Relaxed crystal structures

Rb2SnSb2 (Ibam), relaxed in r2SCAN+rVV10:
{"group": "Ibam", "cell": {"a": 7.728, "b": 14.846, "c": 7.422}, "sites": [["Rb", "8j", 0.1703, 0.3597, 0], ["Sn", "4a", 0, 0, 0.25], ["Sb", "8j", 0.1831, 0.109, 0]]}

CaSn2Se3 (P-3m1), relaxed in r2SCAN+rVV10:
{"group": "P-3m1", "cell": {"a": 4.227, "c": 10.43}, "sites": [["Ca", "1a", 0, 0, 0], ["Sn", "2d", "1/3", "2/3", 0.667], ["Se", "2d", "1/3", "2/3", 0.1613], ["Se", "1b", 0, 0, 0.5]]}

Sr3SnSe4 (Fmm2), relaxed in r2SCAN+rVV10:
{"group": "Fmm2", "cell": {"a": 8.817, "b": 12.411, "c": 8.778}, "sites": [["Sr", "4a", 0, 0, 0], ["Sr", "8b", 0.25, 0.25, 0.2487], ["Sn", "4a", 0, 0, 0.4817], ["Se", "8c", 0, 0.2495, 0.4975], ["Se", "8d", 0.232, 0, 0.2668]]}

Sr3SnSe4 (Cmc21), relaxed in r2SCAN+rVV10:
{"group": "Cmc2_1", "cell": {"a": 8.812, "b": 8.782, "c": 12.462}, "sites": [["Sr", "4a", 0, 0.4973, 0], ["Sr", "8b", 0.2491, 0.2478, 0.2493], ["Sn", "4a", 0, 0.0151, 0.0098], ["Se", "8b", 0.2331, 0.2317, -0.0001], ["Se", "4a", 0, -0.0019, 0.2331], ["Se", "4a", 0, 0.4986, 0.2503]]}
